Relaxed point defects in CsLaCdTe3 (Cmcm)

Each is one defect in a periodic cell, named by the atoms that it adds and removes. Nearby atoms may have rearranged, and its site needn't be the most stable one. Unless it was free, the lattice is the bulk crystal's, which may come from another functional.

One Te vacancy (Cd8Cs8La8Te23, charge +2), relaxed in r2SCAN+rVV10:
47
Lattice="-6.9918 8.3031 0 -11.653 -8.3031 0 2.3306 8.3031 12.1959" pbc="T T T"
La -4.59 -0.034 0.001
La -0.066 -0.022 0.007
Te -16.257 -2.119 0.622
Te -7.056 -2.141 0.63
Te -9.316 6.105 0.666
Te -14.071 1.049 3.017
Te -4.664 1.03 3.045
Te -9.212 1.072 3.026
Cs -11.639 4.083 3.032
Cd -9.32 7.611 3.049
Cd -6.934 -0.76 3.068
Cs -2.392 4.038 3.148
Cs -6.965 4.099 3.055
Cd -4.732 7.555 3.065
Te -7.002 9.364 3.052
Cs -9.292 -4.227 3.198
Cd -11.637 -0.117 3.59
Te -11.657 -2.195 5.384
Te -9.318 6.132 5.431
Te -13.905 6.099 5.463
Te -4.714 6.097 5.455
La -9.226 -0.091 6.146
La -2.425 8.214 6.145
La -11.611 8.296 6.11
La -7.023 8.282 6.112
Te -11.664 2.01 6.605
Te -6.982 2.121 6.702
Te -4.676 10.422 6.738
Te -2.325 2.155 6.786
Cs -9.394 4.208 8.849
Cs -13.919 4.204 9.002
Cd -11.643 0.639 9.078
Cd -7.039 0.689 9.103
Cs -4.663 4.201 9.107
Cd -4.619 8.958 9.121
Cs -6.993 12.495 9.136
Te -9.312 -1.109 9.16
Te -6.988 7.241 9.224
Te -2.32 7.19 9.154
Te -11.665 7.267 9.215
Cd -9.316 8.982 9.17
Te -11.646 2.156 11.447
Te -7.149 2.276 11.455
Te -4.516 10.539 11.472
Te -9.317 10.347 11.635
La -6.741 8.529 12.13
La -11.923 8.564 12.112

One Te vacancy (Cd8Cs8La8Te23, charge -2), relaxed in r2SCAN+rVV10:
47
Lattice="-6.9918 8.3031 0 -11.653 -8.3031 0 2.3306 8.3031 12.1959" pbc="T T T"
La -14.026 -0.054 0.046
La -4.624 -0.068 0.052
La -6.983 8.289 0.273
Te -16.29 -2.161 0.69
Te -11.642 -2.187 0.674
Te -7.025 -2.196 0.661
Te -9.333 6.144 0.676
Cs -9.364 -4.358 3.049
Cd -7.012 -0.657 3.037
Te -13.922 1.045 3.048
Te -4.713 1.032 3.043
Te -9.326 1.062 3.046
Cs -2.359 4.023 3.049
Cs -11.62 4.118 3.043
Cd -8.845 8.085 3.049
Cd -5.128 8.1 3.049
Cd -11.639 -0.661 3.056
Cs -6.983 4.128 3.052
Te -11.637 -2.202 5.426
Te -14.014 6.118 5.42
Te -9.338 6.136 5.417
Te -4.639 6.143 5.4
La -6.989 8.289 5.824
La -11.619 8.237 6.043
La -2.371 8.246 6.046
La -9.339 -0.038 6.137
Te -2.325 2.147 6.71
Te -4.675 10.453 6.722
Te -11.676 2.108 6.787
Te -7.003 2.1 6.765
Te -6.992 7.241 9.041
Cs -9.328 4.209 9.103
Cs -4.667 4.207 9.055
Te -11.657 7.239 9.145
Te -2.332 7.228 9.146
Cd -9.31 8.959 9.092
Cd -4.67 8.957 9.102
Cd -11.648 0.655 9.198
Cd -7.005 0.663 9.186
Cs -13.986 4.205 9.229
Cs -6.987 12.514 9.185
Te -9.321 -1.054 9.252
Te -9.326 10.411 11.504
Te -4.653 10.392 11.524
Te -6.995 2.165 11.562
Te 0.021 10.439 11.586
La -6.993 8.264 12.152

One Te vacancy (Cd8Cs8La8Te23, charge -1, atomic moments summing to 0.5 μB), relaxed in r2SCAN+rVV10:
47
Lattice="-6.9918 8.3031 0 -11.653 -8.3031 0 2.3306 8.3031 12.1959" pbc="T T T"
La -4.616 -0.051 0.047
La -14.022 -0.026 0.041
La -9.321 -0.015 0.007
La -6.999 8.261 0.043
Te -11.659 -2.154 0.676
Te -7.006 -2.164 0.676
Te -9.297 6.152 0.718
Te -4.681 6.175 0.71
Cd -11.706 -0.616 3.05
Cd -6.949 -0.62 3.046
Te -14.076 1.031 3.047
Te -4.559 1.006 3.047
Te -9.328 1.075 3.048
Cs -6.95 4.036 3.05
Cs -2.359 4.084 3.039
Cd -8.656 7.898 3.047
Cd -5.327 7.914 3.047
Cs -9.372 -4.278 3.052
Cs -11.65 4.089 3.053
Te -11.661 -2.162 5.417
Te -13.992 6.142 5.417
Te -9.294 6.157 5.377
Te -4.675 6.163 5.377
La -11.611 8.254 6.049
La -9.337 -0.018 6.087
La -6.991 8.259 6.051
La -2.379 8.277 6.052
Te -6.989 2.11 6.743
Te -2.309 2.146 6.736
Te -11.678 2.124 6.756
Te -4.693 10.457 6.761
Cd -6.987 0.657 9.148
Cs -9.328 4.205 9.085
Cs -4.659 4.203 9.081
Te -11.652 7.225 9.146
Te -6.989 7.229 9.122
Te -2.329 7.221 9.144
Cd -9.325 8.963 9.13
Cd -4.651 8.96 9.147
Te -9.324 -1.073 9.169
Cd -11.661 0.66 9.153
Cs -13.983 4.203 9.196
Cs -6.991 12.511 9.207
Te -7.014 2.154 11.536
Te -9.331 10.431 11.527
Te 0.025 10.448 11.547
Te -4.639 10.411 11.551

One Te vacancy (Cd8Cs8La8Te23, charge -3, atomic moments summing to 0.3 μB), relaxed in r2SCAN+rVV10:
47
Lattice="-6.9918 8.3031 0 -11.653 -8.3031 0 2.3306 8.3031 12.1959" pbc="T T T"
La -14.045 -0.051 0.059
La -4.596 -0.078 0.063
La -6.977 8.295 0.337
Te -16.256 -2.181 0.674
Te -11.64 -2.185 0.672
Te -7.028 -2.197 0.666
Te -9.351 6.126 0.657
Cs -9.38 -4.379 3.042
Cd -7.015 -0.653 3.041
Te -4.73 1.042 3.046
Te -13.91 1.054 3.041
Te -9.319 1.071 3.047
Cs -11.619 4.119 3.046
Cs -6.981 4.176 3.045
Cd -8.765 8.063 3.048
Cd -11.633 -0.648 3.051
Cs -2.344 4 3.054
Cd -5.212 8.062 3.053
Te -11.637 -2.195 5.42
Te -14.018 6.119 5.424
Te -9.369 6.117 5.438
Te -4.615 6.123 5.421
La -6.992 8.291 5.761
La -11.597 8.242 6.026
La -2.402 8.242 6.032
La -9.343 -0.04 6.145
Te -7.002 2.097 6.744
Te -2.328 2.155 6.731
Te -4.681 10.461 6.722
Te -11.687 2.105 6.783
Cs -4.67 4.214 9.043
Te -6.993 7.256 9.034
Cs -9.328 4.207 9.089
Te -11.655 7.237 9.143
Te -2.33 7.234 9.143
Cd -9.316 8.964 9.103
Cd -4.665 8.963 9.097
Cd -11.654 0.668 9.206
Cd -7.001 0.662 9.17
Cs -6.985 12.515 9.194
Te -9.325 -1.04 9.26
Cs -13.987 4.209 9.256
Te -6.986 2.171 11.533
Te -9.329 10.414 11.521
Te -4.646 10.383 11.531
Te 0.032 10.444 11.595
La -6.995 8.26 12.147

One La vacancy (Cd8Cs8La7Te24, charge -3), loosely relaxed in r2SCAN+rVV10:
47
Lattice="-6.9918 8.3031 0 -11.653 -8.3031 0 2.3306 8.3031 12.1959" pbc="T T T"
La -4.549 -0.006 0.001
Te -16.16 -2.254 0.658
Te -11.643 -2.119 0.656
Te -7.016 -2.133 0.66
Te -9.506 6.023 0.684
Cs -9.359 -4.249 2.934
Cs -6.983 4.152 2.893
Cd -9.244 7.624 2.924
Cd -4.758 7.616 2.911
Cd -11.662 -0.624 3.028
Cd -6.989 -0.634 3.027
Cs -2.274 4.042 3.007
Te -6.995 9.364 3.019
Te -14.005 1.074 3.055
Te -9.321 1.104 3.054
Te -4.658 1.086 3.059
Cs -11.704 4.073 3.105
Te -11.652 -2.147 5.394
Te -13.996 6.158 5.402
Te -9.328 6.167 5.413
Te -4.642 6.158 5.398
La -6.988 8.306 6.001
La -13.986 0.001 6.092
La -4.665 -0.001 6.092
La -9.331 0 6.184
Te -11.676 2.146 6.79
Te -6.99 2.137 6.776
Te -2.324 2.144 6.784
Te -4.666 10.452 6.796
Cs -4.614 4.223 9.085
Te -11.661 7.213 9.125
Te -6.998 7.194 9.13
Te -2.314 7.227 9.131
Te -9.324 -1.064 9.162
Cs -14.044 4.258 9.189
Cd -9.331 8.932 9.157
Cd -4.659 8.923 9.158
Cd -11.561 0.685 9.277
Cd -7.075 0.675 9.263
Cs -9.334 4.148 9.299
Cs -6.964 12.548 9.261
Te -6.815 2.276 11.505
Te -9.298 10.43 11.524
Te -4.674 10.411 11.535
Te -0.162 10.548 11.535
La -11.769 8.303 12.184
La -6.996 8.297 12.191

One La vacancy (Cd8Cs8La7Te24, charge -2, atomic moments summing to 0.6 μB), relaxed in r2SCAN+rVV10:
47
Lattice="-6.9918 8.3031 0 -11.653 -8.3031 0 2.3306 8.3031 12.1959" pbc="T T T"
La -4.603 -0.017 0.018
Te -16.204 -2.241 0.61
Te -7.017 -2.155 0.671
Te -11.649 -2.134 0.664
Te -9.46 6.082 0.664
Cs -6.999 4.144 2.931
Cd -4.724 7.596 2.938
Cs -9.358 -4.253 2.991
Cd -11.655 -0.636 3.04
Cd -7.002 -0.645 3.042
Te -14.002 1.06 3.045
Cs -2.272 4.038 3.035
Cd -9.273 7.63 2.967
Te -6.984 9.321 2.998
Te -9.324 1.099 3.051
Te -4.671 1.084 3.06
Cs -11.692 4.081 3.098
Te -11.653 -2.148 5.409
Te -4.634 6.141 5.4
Te -13.998 6.157 5.419
Te -9.333 6.155 5.423
La -6.987 8.299 6.002
La -4.665 -0.002 6.093
La -2.334 8.304 6.093
La -9.333 0.002 6.184
Te -6.987 2.145 6.765
Te -2.322 2.143 6.769
Te -11.684 2.162 6.788
Te -4.669 10.451 6.777
Cs -4.626 4.217 9.091
Te -11.647 7.213 9.127
Te -6.995 7.201 9.133
Te -2.319 7.239 9.142
Cd -9.317 8.944 9.145
Cd -4.665 8.937 9.146
Te -9.333 -1.02 9.188
Cd -11.596 0.703 9.249
Cd -7.044 0.669 9.221
Cs -14.046 4.261 9.156
Cs -6.963 12.552 9.2
Cs -9.321 4.156 9.259
Te -6.858 2.218 11.524
Te -4.67 10.431 11.525
Te -9.3 10.454 11.517
Te -0.111 10.536 11.582
La -11.715 8.315 12.169
La -6.995 8.299 12.191

One Cd vacancy (Cd7Cs8La8Te24, charge -2), relaxed in r2SCAN+rVV10:
47
Lattice="-6.9918 8.3031 0 -11.653 -8.3031 0 2.3306 8.3031 12.1959" pbc="T T T"
La -9.396 -0.063 0.081
La -13.897 -0.049 0.101
Te -11.652 -2.165 0.53
Te -6.961 -2.152 0.687
Te -9.328 6.16 0.661
Te -4.685 6.158 0.683
Cs -9.408 -4.109 3.047
Cd -6.99 -0.583 3.046
Te -9.313 1.046 3.04
Te -4.611 1.117 3.046
Cs -7.005 4.068 3.048
Cs -2.215 4.258 3.05
Cd -9.323 7.643 3.047
Cd -4.654 7.718 3.049
Te -7.028 9.405 3.046
Te -14.028 1.094 3.051
Cs -11.651 4.018 3.051
Te -4.683 6.148 5.407
Te -13.95 6.152 5.406
Te -9.322 6.159 5.433
Te -11.644 -2.167 5.564
La -13.901 -0.057 6.001
La -9.399 -0.053 6.005
La -4.684 0.01 6.104
La -6.973 8.309 6.1
Te -4.636 10.431 6.743
Te -7.021 2.149 6.758
Te -2.34 2.137 6.764
Te -11.65 2.171 6.786
Cd -11.648 0.639 9.132
Cd -6.987 0.683 9.149
Cs -13.988 4.203 9.141
Cs -4.665 4.2 9.147
Te -11.667 7.24 9.144
Te -6.968 7.236 9.137
Te -2.346 7.234 9.149
Cd -4.656 8.981 9.14
Cs -6.98 12.531 9.054
Te -9.298 -1.065 9.151
Cs -9.313 4.228 9.233
Cd -9.316 8.943 9.158
Te -4.681 10.446 11.53
Te -0.002 10.438 11.526
Te -9.305 10.472 11.507
Te -6.957 2.127 11.55
La -9.302 0.009 12.187
La -2.351 8.309 12.187

One interstitial Te atom (Cd8Cs8La8Te25, charge -2), loosely relaxed in r2SCAN+rVV10:
49
Lattice="-6.9918 8.3031 0 -11.653 -8.3031 0 2.3306 8.3031 12.1959" pbc="T T T"
La -7.017 8.231 0.009
La -9.3 0.126 0.058
Te -7.053 -2.199 0.697
Te -9.339 5.997 0.772
Te -11.228 -2.06 1.008
Te -4.995 6.151 0.996
Te -4.64 1.138 2.902
Cd -6.969 -0.597 3.001
Te -14.002 1 3.022
Cd -9.339 7.675 3.019
Te -9.21 1.25 3.132
Cs -11.708 4.065 3.071
Cs -2.365 4.298 3.124
Te -7.149 9.572 3.064
Cs -9.246 -4.245 3.215
Cd -11.509 -0.492 3.23
Cd -4.877 7.812 3.174
Cs -6.995 4.146 3.275
Te -13.89 6.233 5.399
Te -11.613 -2.119 5.539
Te -9.35 6.267 5.454
Te -4.758 6.26 5.54
La -4.64 0.188 6.009
La -9.263 -0.001 6.123
La -2.357 8.301 6.063
La -7.051 8.441 6.115
Te -11.642 2.044 6.797
Te -7.015 2.233 6.754
Te -2.328 2.348 6.773
Te -4.655 10.492 6.786
Te -11.62 7.365 8.933
Cd -11.651 0.242 9.016
Cs -13.92 4.133 8.997
Cs -9.248 4.188 9.029
Te -2.465 7.03 9.041
Te -9.163 -1.212 9.11
Cd -6.961 0.703 9.14
Cd -9.357 9.095 9.134
Te -7.046 7.319 9.166
Cd -4.657 8.951 9.152
Cs -4.8 4.164 9.308
Cs -6.961 12.482 9.298
Te -0.054 10.009 11.335
Te -4.525 10.432 11.525
Te -6.953 1.994 11.604
Te -11.584 4.894 11.623
Te -9.413 10.396 11.602
La -2.323 8.093 12.11
La -11.646 7.859 12.181

One interstitial Te atom (Cd8Cs8La8Te25, charge -1, atomic moments summing to 0.5 μB), loosely relaxed in r2SCAN+rVV10:
49
Lattice="-6.9918 8.3031 0 -11.653 -8.3031 0 2.3306 8.3031 12.1959" pbc="T T T"
La -13.955 -0.373 0.009
Te -7.057 -2.171 0.672
Te -9.355 6.042 0.723
Te -5.001 6.096 0.813
Te -11.053 -2.026 0.93
Te -4.675 1.104 2.933
Cd -7.007 -0.628 3.011
Te -14.021 0.979 2.997
Cd -9.35 7.661 3.015
Te -7.092 9.485 3.015
Te -9.27 1.204 3.097
Cs -11.716 4.081 3.07
Cd -4.824 7.687 3.078
Cs -9.244 -4.271 3.23
Cd -11.584 -0.538 3.199
Cs -7.026 4.124 3.209
Cs -2.43 4.17 3.398
Te -13.935 6.221 5.418
Te -9.342 6.254 5.449
Te -11.63 -2.118 5.526
Te -4.778 6.246 5.507
La -4.663 0.128 6.029
La -9.291 0.025 6.095
La -2.376 8.306 6.067
La -7.043 8.441 6.092
Te -11.682 2.092 6.75
Te -7.013 2.217 6.758
Te -2.364 2.287 6.81
Te -4.643 10.521 6.78
Cd -11.696 0.332 8.977
Cs -9.302 4.195 9.007
Te -2.467 7.057 9.042
Te -11.644 7.306 8.999
Te -9.233 -1.176 9.086
Cd -6.992 0.688 9.134
Te -7.02 7.323 9.147
Cd -4.641 8.982 9.131
Cs -13.845 4.216 9.174
Cd -9.355 9.041 9.165
Cs -6.986 12.496 9.25
Cs -4.8 4.177 9.289
Te -0.111 10.095 11.307
Te -4.49 10.505 11.491
Te -6.96 1.994 11.593
Te -9.438 10.426 11.589
Te -11.135 4.872 12.116
La -2.357 8.114 12.127
La 2.276 8.262 12.148
La -6.911 8.545 12.168

One interstitial Cs atom (Cd8Cs9La8Te24, charge +1), loosely relaxed in r2SCAN+rVV10:
49
Lattice="-6.9918 8.3031 0 -11.653 -8.3031 0 2.3306 8.3031 12.1959" pbc="T T T"
La -9.212 0.127 0.004
La -14.04 0.163 0.002
Te -16.479 -1.908 0.579
Te -11.578 -1.924 0.606
Te -9.313 6.205 0.638
Te -6.971 -2.098 0.675
Cs -2.426 4.009 1.393
Cs -9.341 -4.078 3.034
Cd -6.935 -0.555 3.025
Cd -11.655 -0.504 3.028
Te -14.028 1.204 3.017
Te -9.259 1.19 3.014
Te -4.594 1.175 3.034
Cs -11.64 4.153 3.025
Cs -6.972 4.189 3.014
Cd -9.327 7.685 3.027
Cd -4.731 7.805 3.008
Te -7.089 9.518 3.027
Cs -2.227 4.001 4.701
Te -13.967 6.22 5.382
Te -9.314 6.176 5.399
Te -4.751 6.336 5.399
Te -11.527 -1.872 5.477
La -14.029 0.168 6.038
La -9.196 0.185 6.049
La -11.646 8.27 6.142
La -7.051 8.348 6.149
Te -11.64 2.234 6.6
Te -4.766 10.55 6.72
Te -6.85 2.255 6.751
Te -9.369 10.232 7.289
Cd -11.645 0.399 8.728
Cs -14.014 4.217 8.899
Cs -9.304 4.265 8.968
Te -2.409 7.192 9.022
Te -9.222 -1.063 9.055
Cd -6.973 0.769 9.142
Cd -4.647 9.057 9.107
Te -11.747 7.177 9.231
Te -6.879 7.195 9.193
Cs -4.645 4.206 9.328
Cs -6.967 12.574 9.295
Cd -9.308 8.652 9.531
Te -11.729 1.987 10.971
Te -7.072 2.272 11.521
Te -4.542 10.536 11.5
Te -9.29 10.5 11.647
La -9.417 0.127 12.086
La -2.33 8.281 12.116

One interstitial La atom (Cd8Cs8La9Te24, charge +3), relaxed in r2SCAN+rVV10:
49
Lattice="-6.9918 8.3031 0 -11.653 -8.3031 0 2.3306 8.3031 12.1959" pbc="T T T"
La -9.213 0.15 0.033
La -7.003 8.286 0.049
La -4.753 -0.154 0.066
La -13.997 0.539 0.128
Te -9.284 6.132 0.621
Te -7.105 -2.197 0.675
Te -16.232 -2.031 0.833
Te -11.687 -1.936 0.821
Cs -11.612 4.105 3.019
Cd -9.315 7.578 3.028
Cs -9.405 -4.179 3.123
Cd -7.007 -0.723 3.07
Te -4.66 1.001 3.067
Te -9.296 1.077 3.11
Cs -6.962 4.047 3.052
Te -7.01 9.345 3.082
Te -14.009 1.193 3.201
Cd -11.681 -0.495 3.295
Cd -4.636 7.757 3.291
Cs -2.338 3.975 3.565
Te -13.974 6.059 5.424
Te -9.307 6.051 5.384
Te -11.648 -2.162 5.527
Te -4.695 6.098 5.519
La -9.262 -0.069 6.129
La -11.626 8.166 6.069
La -7.049 8.221 6.165
La -2.37 8.246 6.204
Te -6.891 2.048 6.729
Te -11.64 2.09 6.717
Te -4.746 10.372 6.721
Te -2.387 2.042 6.842
Cs -9.123 4.163 8.616
Cs -14.177 4.117 8.684
Cd -11.649 0.515 9.006
Cs -4.648 4.214 9.092
Cs -6.974 12.519 9.084
Te -9.282 -1.108 9.217
Cd -7.058 0.706 9.167
Te -2.347 7.185 9.205
Cd -4.664 8.969 9.157
Te -11.653 7.244 9.328
Te -6.98 7.206 9.264
Cd -9.224 8.972 9.252
Te -7.145 2.297 11.492
La -11.597 5.027 11.545
Te -0.059 10.294 11.464
Te -4.549 10.501 11.519
Te -9.226 10.605 11.546

One interstitial La atom (Cd8Cs8La9Te24, charge +2, atomic moments summing to 0.5 μB), relaxed in r2SCAN+rVV10:
49
Lattice="-6.9918 8.3031 0 -11.653 -8.3031 0 2.3306 8.3031 12.1959" pbc="T T T"
La -9.256 0.146 0.038
La -4.733 -0.128 0.053
La -13.994 0.335 0.13
La -6.975 8.297 0.051
Te -9.288 6.133 0.631
Te -7.083 -2.173 0.672
Te -4.666 6.194 0.839
Te -11.587 -2.009 0.854
Cs -11.627 4.108 2.988
Cd -9.313 7.584 3.026
Cs -9.374 -4.199 3.112
Cd -7.01 -0.707 3.066
Te -4.658 1.012 3.062
Te -9.294 1.094 3.116
Cs -6.98 4.047 3.059
Te -7.014 9.355 3.097
Te -14.008 1.19 3.204
Cd -4.632 7.751 3.236
Cd -11.687 -0.496 3.255
Cs -2.338 3.991 3.52
Te -13.978 6.071 5.422
Te -9.312 6.056 5.387
Te -11.644 -2.151 5.516
Te -4.689 6.113 5.503
La -9.274 -0.056 6.128
La -11.628 8.184 6.069
La -7.044 8.225 6.16
La -2.364 8.258 6.186
Te -11.643 2.105 6.74
Te -6.903 2.06 6.733
Te -4.744 10.381 6.737
Te -2.377 2.056 6.833
Cs -14.176 4.125 8.721
Cs -9.123 4.155 8.659
Cd -11.654 0.55 9.053
Cs -4.648 4.203 9.131
Cs -6.986 12.516 9.116
Te -9.292 -1.097 9.207
Cd -7.047 0.715 9.184
Te -11.654 7.247 9.233
Te -2.347 7.192 9.195
Cd -4.671 8.962 9.167
Te -6.989 7.206 9.253
Cd -9.241 8.984 9.257
Te -7.108 2.276 11.507
La -11.581 5.113 11.505
Te -0.045 10.305 11.512
Te -4.567 10.5 11.52
Te -9.258 10.581 11.555

One interstitial Cd atom (Cd9Cs8La8Te24, charge +2), relaxed in r2SCAN+rVV10:
49
Lattice="-6.9918 8.3031 0 -11.653 -8.3031 0 2.3306 8.3031 12.1959" pbc="T T T"
La -9.379 -0.078 0.029
La -7.006 8.17 0.006
Cd -4.66 3.188 0.51
Te -11.652 -2.232 0.693
Te -7.036 -2.206 0.696
Te -9.311 6.042 0.728
Te -4.632 5.981 0.706
Te -4.657 1.213 2.89
Cd -7.026 -0.568 2.992
Te -14.02 0.979 2.98
Te -9.359 1.12 3.003
Cd -9.322 7.684 3.03
Te -6.928 9.301 2.998
Cs -9.291 -4.229 3.129
Cd -11.642 -0.695 3.06
Cs -11.727 4.072 3.124
Cd -4.646 7.51 3.149
Cs -7.135 4.135 3.414
Cs -2.137 4.091 3.382
Te -6.949 -2.004 5.388
Te -11.582 -2.081 5.5
Te -9.42 6.281 5.455
Te -4.653 6.14 5.561
La -13.965 0.03 6.049
La -9.308 0.095 6.076
La -4.676 0.162 6.095
La -7.012 8.333 6.097
Te -11.662 2.219 6.726
Te -4.665 10.475 6.693
Te -7.013 2.243 6.835
Te -2.311 2.224 6.791
Cs -14.009 4.333 8.813
Cd -4.596 8.976 9.046
Te -9.372 -1.016 9.133
Cd -11.72 0.69 9.057
Te -2.323 7.202 9.091
Te -11.638 7.265 9.079
Cd -9.301 9.003 9.145
Cs -6.979 12.516 9.123
Cd -7.003 0.676 9.167
Cs -4.689 4.199 9.249
Cs -9.3 4.255 9.197
Te -6.952 7.288 9.151
Te -4.658 10.441 11.501
Te 0.027 10.424 11.532
Te -7.013 2.006 11.629
Te -9.304 10.426 11.568
La -2.339 8.03 12.148
La -11.573 8.253 12.135

One interstitial Cd atom (Cd9Cs8La8Te24, charge +1, atomic moments summing to 0.5 μB), relaxed in r2SCAN+rVV10:
49
Lattice="-6.9918 8.3031 0 -11.653 -8.3031 0 2.3306 8.3031 12.1959" pbc="T T T"
La -9.348 -0.068 0.005
La -4.665 -0.071 0.008
Cd -4.657 3.281 0.576
Te -11.674 -2.193 0.691
Te -6.992 -2.176 0.673
Te -16.305 -2.147 0.672
Te -9.321 6.119 0.691
Cd -7.01 -0.663 3.041
Te -13.988 1.046 3.026
Te -9.327 1.074 3.019
Te -4.672 1.09 3.045
Te -6.987 9.342 3.02
Cs -9.311 -4.218 3.082
Cd -11.644 -0.681 3.062
Cs -11.67 4.089 3.091
Cd -9.33 7.626 3.067
Cd -4.657 7.624 3.119
Cs -7.092 4.11 3.326
Cs -2.218 4.094 3.333
Te -13.975 6.196 5.44
Te -11.609 -2.11 5.483
Te -9.367 6.192 5.482
Te -4.657 6.164 5.501
La -13.967 0.019 6.077
La -9.299 0.042 6.084
La -4.673 0.054 6.123
La -7.02 8.321 6.095
Te -11.641 2.176 6.713
Te -4.677 10.458 6.701
Te -6.994 2.191 6.804
Te -2.334 2.179 6.791
Cs -13.985 4.252 8.883
Cd -11.649 0.633 9.049
Te -9.315 -1.079 9.129
Cs -9.309 4.23 9.144
Te -11.651 7.236 9.148
Te -6.985 7.223 9.138
Te -2.331 7.234 9.135
Cd -4.659 8.948 9.059
Cs -7.005 12.528 9.11
Cd -6.994 0.672 9.169
Cs -4.661 4.2 9.218
Cd -9.311 8.967 9.155
Te -11.597 2.16 11.438
Te -9.283 10.443 11.547
Te -4.726 10.462 11.455
Te -7.004 2.099 11.583
La -11.595 8.319 12.174
La -4.689 16.571 12.177

Te in place of one Cs atom (Cd8Cs7La8Te25, charge +1), loosely relaxed in r2SCAN+rVV10:
48
Lattice="-6.9918 8.3031 0 -11.653 -8.3031 0 2.3306 8.3031 12.1959" pbc="T T T"
La -9.375 -0.002 0.014
La -4.662 0.058 0.031
Te -11.588 -2.227 0.65
Te -4.667 6.055 0.651
Te -9.491 6.081 0.833
Te -6.877 -2.195 0.908
Cd -11.649 -0.743 3.043
Te -13.943 0.997 3.042
Te -9.517 1.217 3.044
Te -4.67 1.335 3.043
Cs -7.089 4.112 3.031
Cd -4.572 7.541 3.045
Cd -9.298 7.932 3.032
Te -6.867 9.362 3.04
Cs -9.221 -4.291 3.059
Cd -7.115 -0.267 3.059
Cs -2.221 4.104 3.054
Te -11.731 5.597 3.08
Te -13.862 6.094 5.223
Te -9.465 6.071 5.236
Te -11.589 -2.216 5.441
Te -4.667 6.055 5.438
La -4.653 0.05 6.043
La -9.394 0.024 6.078
La -6.959 8.222 6.094
La -2.322 8.21 6.092
Te -2.281 2.079 6.73
Te -4.665 10.364 6.742
Te -11.679 2.091 6.79
Te -7.027 2.102 6.752
Te -9.311 -1.177 9.12
Cd -6.988 0.58 9.127
Cs -4.644 4.12 9.105
Te -11.647 7.167 9.075
Cd -9.32 8.904 9.135
Cd -4.655 8.907 9.144
Cs -7.014 12.441 9.1
Cd -11.642 0.583 9.157
Cs -13.961 4.12 9.18
Cs -9.327 4.139 9.189
Te -6.979 7.162 9.16
Te -2.336 7.171 9.201
Te -6.978 2.043 11.53
Te -9.325 10.388 11.512
Te -4.7 10.408 11.531
Te 0.066 10.371 11.559
La -11.628 8.201 12.186
La -4.615 16.522 12.192

Te in place of one Cs atom (Cd8Cs7La8Te25, charge +3), relaxed in r2SCAN+rVV10:
48
Lattice="-6.9918 8.3031 0 -11.653 -8.3031 0 2.3306 8.3031 12.1959" pbc="T T T"
La -13.946 -0.095 0.004
Te -11.56 -2.2 0.646
Te -4.651 6.076 0.658
Te -6.761 -2.252 1.016
Te -9.744 5.919 0.983
Cd -11.643 -0.731 3.043
Te -13.911 1.05 3.039
Te -9.499 1.228 3.05
Te -4.667 1.234 3.039
Cs -7.02 4.114 3.048
Te -11.753 5.065 3.041
Cd -4.547 7.57 3.049
Cd -9.32 7.898 3.021
Te -6.91 9.304 3.042
Cs -9.308 -4.31 3.059
Cd -7.116 -0.251 3.062
Cs -2.233 4.087 3.05
Te -9.754 5.936 5.079
Te -13.755 6.057 5.117
Te -11.579 -2.202 5.439
Te -4.659 6.077 5.437
La -9.413 0.04 6.085
La -4.684 0.133 6.123
La -2.306 8.218 6.084
La -6.87 8.282 6.121
Te -7.062 2.134 6.744
Te -2.249 2.061 6.695
Te -4.642 10.394 6.738
Te -11.671 2.108 6.775
Te -9.295 -1.131 9.131
Cd -6.975 0.627 9.132
Cs -4.629 4.154 9.054
Te -11.633 7.211 9.083
Cd -9.296 8.944 9.132
Cd -4.657 8.943 9.148
Cs -7.004 12.478 9.055
Cd -11.63 0.621 9.155
Cs -13.936 4.153 9.223
Cs -9.331 4.158 9.232
Te -6.973 7.178 9.163
Te -2.326 7.212 9.196
Te -6.949 2.084 11.54
Te -9.343 10.431 11.514
Te -4.716 10.439 11.542
Te 0.092 10.34 11.597
La -16.171 8.279 12.171
La -7.085 8.372 12.194
La -2.353 8.422 12.162

Te in place of one Cs atom (Cd8Cs7La8Te25, charge -1), loosely relaxed in r2SCAN+rVV10:
48
Lattice="-6.9918 8.3031 0 -11.653 -8.3031 0 2.3306 8.3031 12.1959" pbc="T T T"
La -11.66 -8.23 0.044
La -9.454 0.21 0.014
La -4.757 -0.356 0.109
La -14.009 0.095 0.056
Te -16.303 -2.081 0.703
Te -11.688 -2.07 0.652
Te -9.132 6.131 0.682
Te -5.884 -2.942 1.807
Cs -2.349 4.079 2.991
Cs -9.259 -4.154 3.071
Cd -11.669 -0.682 3.09
Te -9.195 0.87 3.104
Te -4.653 1.029 3.095
Te -13.902 1.163 3.104
Cs -7.057 4.043 3.102
Cd -9.312 7.593 3.074
Cd -4.581 7.736 3.066
Te -6.966 9.422 3.095
Cd -6.878 -0.824 3.347
Te -11.665 -2.216 5.445
Te -4.615 6.169 5.401
Te -9.256 6.154 5.49
Te -13.947 6.097 5.785
La -13.931 0.008 6.126
La -6.941 8.302 6.109
La -9.316 -0.089 6.186
La -11.6 8.249 6.152
Te -7.009 2.087 6.738
Te -2.272 2.142 6.727
Te -11.611 2.116 6.816
Te -4.608 10.453 6.822
Cs -4.654 4.138 8.694
Te -2.282 7.181 9.144
Te -9.302 -1.091 9.239
Cd -11.646 0.64 9.199
Cd -6.979 0.654 9.159
Cs -9.344 4.204 9.177
Te -11.619 7.254 9.226
Te -7.002 7.281 9.184
Cd -9.337 9.034 9.157
Cd -4.594 8.951 9.202
Cs -6.922 12.494 9.191
Cs -13.935 4.192 9.266
Te -6.989 2.21 11.5
Te -9.397 10.597 11.479
Te -0.135 10.335 11.627
Te -4.573 10.379 11.617
Te -5.134 6.03 11.853
